Relaxed structures: Pbcn W2C(010) on P-6m2 WC(11-20)

3 cells of W2C(010) on 5 of WC(11-20), with [001] along [1-100]; the film is strained by +0.4% and −3.1% in the plane and +1.2% along its normal. The learned potential PET-MAD placed the film on the substrate, for up to three pairs of terminations. DFT then relaxed up to 6 Å on each side of the interface, with the rest of the substrate held and the rest of the film rigid, and the same atoms of each slab alone.

The strained slab of Pbcn W2C(010) alone (24 C and 48 W atoms), relaxed in r2SCAN+rVV10:
72
Lattice="0 5.0315 0 -14.1644 0 0 0 0 25.6" pbc="T T F"
C -13.265 0.518 7.261
C -8.544 0.517 7.261
C -3.822 0.518 7.261
W -9.519 2.203 7.562
W -4.798 2.203 7.562
W -0.076 2.203 7.562
W -12.285 3.866 7.562
W -7.564 3.866 7.562
W -2.842 3.866 7.562
C -10.902 3.035 8.914
C -6.181 3.035 8.914
C -1.46 3.035 8.914
W -12.135 1.37 9.016
W -7.414 1.37 9.015
W -2.692 1.37 9.016
W -9.669 4.7 9.018
W -4.948 4.7 9.017
W -0.226 4.7 9.017
C -10.903 0.519 10.495
C -6.182 0.519 10.495
C -1.46 0.519 10.495
W -9.691 2.196 10.479
W -4.97 2.196 10.479
W -0.248 2.196 10.479
W -12.114 3.873 10.479
W -7.393 3.873 10.479
W -2.671 3.873 10.479
W -12.05 1.363 12.04
W -7.329 1.364 12.04
W -2.608 1.363 12.04
W -9.754 4.706 12.039
W -5.033 4.706 12.04
W -0.311 4.706 12.039
C -13.263 3.034 12.056
C -8.542 3.034 12.056
C -3.821 3.034 12.056
C -13.263 0.519 13.533
C -8.542 0.519 13.533
C -3.82 0.519 13.533
W -9.76 2.2 13.572
W -5.038 2.2 13.572
W -0.317 2.2 13.572
W -12.046 3.869 13.573
W -7.325 3.869 13.573
W -2.603 3.869 13.573
W -12.114 1.351 15.094
W -7.393 1.351 15.094
W -2.671 1.351 15.094
C -10.903 3.037 15.117
C -6.181 3.037 15.117
C -1.46 3.037 15.117
W -9.691 4.721 15.095
W -4.969 4.721 15.095
W -0.248 4.721 15.095
C -10.903 0.52 16.633
C -6.182 0.52 16.633
C -1.46 0.52 16.633
W -9.69 2.195 16.628
W -4.968 2.195 16.628
W -0.247 2.195 16.628
W -12.114 3.872 16.631
W -7.392 3.872 16.631
W -2.671 3.872 16.631
W -12.248 1.37 18.01
W -7.527 1.37 18.01
W -2.805 1.37 18.01
W -9.561 4.697 18.012
W -4.84 4.697 18.012
W -0.118 4.697 18.012
C -13.265 3.034 18.304
C -8.543 3.034 18.304
C -3.822 3.034 18.304

The interface (64 C and 88 W atoms), relaxed in r2SCAN+rVV10:
152
Lattice="0 5.0315 0 -14.1644 0 0 0 0 35.84" pbc="T T F"
C -12.747 0.961 6.614
C -9.914 0.961 6.614
C -7.081 0.961 6.614
C -4.248 0.961 6.614
C -1.415 0.961 6.614
W -11.332 2.423 6.582
W -8.499 2.423 6.582
W -5.666 2.423 6.582
W -2.833 2.423 6.582
W 0 2.423 6.582
W -11.331 0.006 7.879
W -8.498 0.006 7.879
W -5.665 0.006 7.879
W -2.832 0.006 7.879
W 0.001 0.006 7.879
C -12.749 3.365 7.91
C -9.916 3.365 7.91
C -7.083 3.365 7.91
C -4.25 3.365 7.91
C -1.417 3.365 7.91
C -12.75 0.836 9.38
C -9.917 0.836 9.38
C -7.084 0.836 9.38
C -4.251 0.836 9.38
C -1.418 0.836 9.38
W -11.332 2.526 9.38
W -8.499 2.526 9.38
W -5.666 2.526 9.38
W -2.833 2.526 9.38
W 0 2.526 9.38
W -11.331 0 10.824
W -8.498 0 10.824
W -5.665 0 10.824
W -2.832 0 10.824
W 0.001 0 10.824
C -12.75 3.351 10.829
C -9.917 3.351 10.829
C -7.084 3.351 10.829
C -4.252 3.351 10.829
C -1.419 3.351 10.829
C -12.745 0.846 12.267
C -9.922 0.843 12.267
C -7.076 0.842 12.266
C -4.247 0.84 12.283
C -1.421 0.845 12.27
W -11.332 2.518 12.285
W -8.499 2.516 12.281
W -5.662 2.516 12.291
W -2.834 2.518 12.296
W -0.002 2.521 12.284
W -14.161 0.01 13.703
W -2.833 0.002 13.73
C -9.92 3.35 13.742
C -12.742 3.359 13.736
C -7.081 3.353 13.729
C -1.423 3.364 13.742
W -11.332 5.031 13.721
W -8.501 5.029 13.69
W -5.662 5.028 13.724
C -4.242 3.344 13.763
C -12.722 0.853 15.149
C -7.089 0.854 15.129
C -1.412 0.879 15.14
C -9.951 0.843 15.176
C -4.248 0.81 15.236
W -11.336 2.513 15.226
W -8.505 2.521 15.187
W -5.666 2.515 15.219
W -14.159 2.557 15.192
W -2.819 2.509 15.252
W -14.156 0.085 16.497
C -7.094 3.414 16.522
W -8.533 5.029 16.485
C -4.239 3.4 16.632
W -5.709 5.012 16.592
W -2.759 4.988 16.607
C -12.755 3.345 16.683
C -9.977 3.359 16.685
C -1.343 3.385 16.683
W -11.362 4.999 16.661
W -11.483 2.334 18.134
C -12.785 0.527 18.211
W -6.858 2.21 18.166
W -2.13 2.152 18.328
C -7.987 0.472 18.419
C -3.484 0.562 18.39
W -14.119 3.661 18.533
W -4.538 3.823 18.67
W -9.316 3.874 18.678
W -13.926 1.244 19.826
C -12.659 2.971 19.831
W -11.555 4.741 19.818
C -7.922 2.984 19.895
C -3.2 2.963 19.935
W -6.79 4.682 19.935
W -2.115 4.715 19.909
W -9.163 1.332 19.955
W -4.5 1.325 19.987
C -10.393 0.471 21.45
C -0.913 0.463 21.45
W -11.582 2.163 21.409
W -13.857 3.805 21.416
C -5.658 0.457 21.512
W -6.863 2.141 21.471
W -2.133 2.126 21.516
W -9.135 3.845 21.532
W -4.4 3.833 21.547
W -13.84 1.3 22.933
W -9.143 1.315 22.969
W -4.415 1.3 22.989
C -10.386 2.983 22.958
C -5.645 2.979 22.972
C -0.887 2.976 22.951
W -11.579 4.674 22.955
W -6.864 4.654 22.986
W -2.116 4.659 22.985
C -12.716 0.461 24.543
C -7.995 0.461 24.543
C -3.273 0.461 24.543
W -11.494 2.148 24.525
W -6.772 2.148 24.525
W -2.051 2.148 24.525
W -13.937 3.804 24.523
W -9.215 3.804 24.523
W -4.494 3.804 24.523
W -13.937 1.279 26.034
W -9.215 1.279 26.034
W -4.494 1.279 26.034
C -12.715 2.976 26.023
C -7.994 2.976 26.023
C -3.272 2.976 26.023
W -11.496 4.673 26.033
W -6.775 4.673 26.033
W -2.053 4.673 26.033
C -10.357 0.458 27.64
C -5.635 0.458 27.64
C -0.914 0.458 27.64
W -11.614 2.122 27.62
W -6.893 2.122 27.62
W -2.171 2.122 27.62
W -13.82 3.827 27.617
W -9.099 3.827 27.617
W -4.377 3.827 27.617
W -13.805 1.444 28.885
W -9.084 1.444 28.885
W -4.362 1.444 28.885
W -11.637 4.509 28.882
W -6.916 4.509 28.882
W -2.194 4.509 28.882
C -10.356 2.979 29.254
C -5.634 2.979 29.254
C -0.913 2.979 29.254

The strained slab of Pbcn W2C(010) alone (24 C and 48 W atoms), relaxed in r2SCAN+rVV10:
72
Lattice="0 5.0315 0 -14.1644 0 0 0 0 25.6" pbc="T T F"
C -12.981 0.546 7.313
C -8.26 0.546 7.313
C -3.538 0.546 7.314
W -11.719 2.086 7.673
W -6.998 2.086 7.673
W -2.276 2.087 7.673
W -9.521 4.037 7.673
W -4.8 4.037 7.673
W -0.078 4.037 7.673
W -9.517 1.396 8.912
W -4.796 1.396 8.912
W -0.074 1.396 8.912
C -12.981 3.062 8.919
C -8.259 3.062 8.919
C -3.538 3.062 8.919
W -11.723 4.728 8.912
W -7.001 4.728 8.912
W -2.28 4.728 8.912
C -10.62 0.546 10.499
C -5.899 0.546 10.499
C -1.177 0.546 10.499
W -11.858 2.241 10.532
W -7.136 2.241 10.532
W -2.415 2.241 10.532
W -14.104 3.883 10.532
W -9.382 3.883 10.532
W -4.661 3.883 10.532
W -14.136 1.364 12.044
W -9.414 1.364 12.044
W -4.693 1.364 12.044
C -10.62 3.062 12.003
C -5.899 3.062 12.003
C -1.177 3.062 12.003
W -11.826 4.76 12.045
W -7.104 4.759 12.045
W -2.383 4.759 12.045
C -12.981 0.547 13.594
C -8.26 0.547 13.594
C -3.538 0.547 13.594
W -11.759 2.233 13.576
W -7.037 2.233 13.576
W -2.316 2.233 13.576
W -9.48 3.889 13.574
W -4.759 3.889 13.574
W -0.037 3.889 13.574
W -9.48 1.364 15.085
W -4.759 1.364 15.085
W -0.037 1.364 15.085
C -12.98 3.061 15.074
C -8.259 3.061 15.074
C -3.537 3.061 15.074
W -11.761 4.759 15.084
W -7.04 4.759 15.084
W -2.318 4.759 15.084
C -10.622 0.544 16.691
C -5.9 0.544 16.691
C -1.179 0.544 16.691
W -11.879 2.208 16.671
W -7.158 2.208 16.671
W -2.436 2.208 16.671
W -14.085 3.913 16.668
W -9.364 3.913 16.668
W -4.642 3.913 16.668
W -14.07 1.529 17.936
W -9.349 1.529 17.936
W -4.627 1.529 17.936
W -11.902 4.594 17.933
W -7.181 4.594 17.933
W -2.459 4.594 17.933
C -10.62 3.065 18.305
C -5.899 3.065 18.305
C -1.178 3.065 18.305
